Relaxed point defects in LaPd (I41/amd)

Each is one defect in a periodic cell, named by the atoms that it adds and removes. Nearby atoms may have rearranged, and its site needn't be the most stable one. Unless it was free, the lattice is the bulk crystal's, which may come from another functional.

One interstitial H atom (HLa8Pd8), relaxed in r2SCAN with the lattice free:
17
Lattice="4.1654 4.1654 0 4.1766 -4.1766 0 -6.2649 6.265 -11.8721" pbc="T T T"
Pd -2.194 3.12 -10.908
Pd -1.981 7.296 -10.908
La 0 5.111 -10.214
La -4.175 5.305 -10.214
H 0.001 3.119 -8.901
La -1.991 3.12 -7.588
La 1.992 3.118 -7.588
Pd 0.001 0.925 -6.893
Pd 0 5.314 -6.893
Pd 2.089 1.031 -4.857
Pd 2.083 5.202 -4.834
La 0.001 3.119 -4.287
La 4.172 3.114 -4.339
La 2.089 1.031 -1.642
La 6.26 1.026 -1.591
Pd 4.177 -1.057 -1.073
Pd 4.172 3.114 -1.096
